Relaxed crystal structures

In2Se3 (P-3m1), relaxed in HSE06+D3:
{"group": "P-3m1", "cell": {"a": 3.916, "c": 9.295}, "sites": [["In", "2d", "1/3", "2/3", 0.1978], ["Se", "1a", 0, 0, 0], ["Se", "2d", "1/3", "2/3", 0.6604]]}

Zr2N2Se (P-3m1), relaxed in HSE06+D3:
{"group": "P-3m1", "cell": {"a": 3.597, "c": 6.548}, "sites": [["Se", "1a", 0, 0, 0], ["Zr", "2d", "1/3", "2/3", 0.3029], ["N", "2d", "1/3", "2/3", 0.6315]]}

MgBe2As2 (P-3m1), relaxed in HSE06+D3:
{"group": "P-3m1", "cell": {"a": 3.713, "c": 6.29}, "sites": [["Mg", "1a", 0, 0, 0], ["Be", "2d", "1/3", "2/3", 0.6255], ["As", "2d", "1/3", "2/3", 0.2626]]}

CaBe2As2 (P-3m1), relaxed in HSE06+D3:
{"group": "P-3m1", "cell": {"a": 3.804, "c": 6.663}, "sites": [["Ca", "1a", 0, 0, 0], ["Be", "2d", "1/3", "2/3", 0.6243], ["As", "2d", "1/3", "2/3", 0.2803]]}

Sb2Se3 (P-3m1), relaxed in HSE06+D3:
{"group": "P-3m1", "cell": {"a": 3.958, "c": 9.592}, "sites": [["Sb", "2d", "1/3", "2/3", 0.1937], ["Se", "1a", 0, 0, 0], ["Se", "2d", "1/3", "2/3", 0.6457]]}

Li2ZrP2 (P-3m1), relaxed in HSE06+D3:
{"group": "P-3m1", "cell": {"a": 3.778, "c": 6.405}, "sites": [["Zr", "1a", 0, 0, 0], ["Li", "2d", "1/3", "2/3", 0.6219], ["P", "2d", "1/3", "2/3", 0.232]]}

Li2ThP2 (P-3m1), relaxed in HSE06+D3:
{"group": "P-3m1", "cell": {"a": 4.114, "c": 6.599}, "sites": [["Th", "1a", 0, 0, 0], ["Li", "2d", "1/3", "2/3", 0.6187], ["P", "2d", "1/3", "2/3", 0.2428]]}

Li2ThAs2 (P-3m1), relaxed in HSE06+D3:
{"group": "P-3m1", "cell": {"a": 4.209, "c": 6.785}, "sites": [["Th", "1a", 0, 0, 0], ["Li", "2d", "1/3", "2/3", 0.6208], ["As", "2d", "1/3", "2/3", 0.2447]]}

ThMg2C2 (P-3m1), relaxed in HSE06+D3:
{"group": "P-3m1", "cell": {"a": 3.77, "c": 6.11}, "sites": [["Th", "1a", 0, 0, 0], ["Mg", "2d", "1/3", "2/3", 0.6266], ["C", "2d", "1/3", "2/3", 0.2411]]}

Mg2HfC2 (P-3m1), relaxed in r2SCAN+rVV10:
{"group": "P-3m1", "cell": {"a": 3.493, "c": 6.112}, "sites": [["Hf", "1a", 0, 0, 0], ["Mg", "2d", "1/3", "2/3", 0.6493], ["C", "2d", "1/3", "2/3", 0.2165]]}

Y2CH2 (P-3m1), relaxed in HSE06+D3:
{"group": "P-3m1", "cell": {"a": 3.615, "c": 5.915}, "sites": [["C", "1a", 0, 0, 0], ["Y", "2d", "1/3", "2/3", 0.2254], ["H", "2d", "1/3", "2/3", 0.6091]]}

ThBe2C2 (P-3m1), relaxed in HSE06+D3:
{"group": "P-3m1", "cell": {"a": 3.441, "c": 5.589}, "sites": [["Th", "1a", 0, 0, 0], ["Be", "2d", "1/3", "2/3", 0.604], ["C", "2d", "1/3", "2/3", 0.2816]]}

ThMg2C2 (P-3m1), relaxed in r2SCAN+rVV10:
{"group": "P-3m1", "cell": {"a": 3.814, "c": 6.213}, "sites": [["Th", "1a", 0, 0, 0], ["Mg", "2d", "1/3", "2/3", 0.6274], ["C", "2d", "1/3", "2/3", 0.241]]}

ThZn2C2 (P-3m1), relaxed in HSE06+D3:
{"group": "P-3m1", "cell": {"a": 3.666, "c": 5.914}, "sites": [["Th", "1a", 0, 0, 0], ["Zn", "2d", "1/3", "2/3", 0.6228], ["C", "2d", "1/3", "2/3", 0.25]]}

CaZn2P2 (P-3m1), relaxed in HSE06+D3:
{"group": "P-3m1", "cell": {"a": 3.975, "c": 6.679}, "sites": [["Ca", "1a", 0, 0, 0], ["Zn", "2d", "1/3", "2/3", 0.6329], ["P", "2d", "1/3", "2/3", 0.2593]]}
